Relaxed surfaces of CPr2I2 (P-3m1)

Miller indices refer to the conventional cell with roughly a = 4.0 Å, c = 10.7 Å. A slab's termination, or an adsorbate's site, needn't be the most stable one. Unless it was free, the lattice is the bulk crystal's, which may come from another functional.

A (0001) slab (1 C, 2 I and 2 Pr atoms), relaxed in r2SCAN+rVV10:
5
Lattice="4.0352 0 0 -2.0176 3.4946 0 0 0 22.853" pbc="T T F"
I 0 2.33 7.78
Pr 2.018 1.165 10.01
C 0 0 11.426
Pr 0 2.33 12.843
I 2.018 1.165 15.073
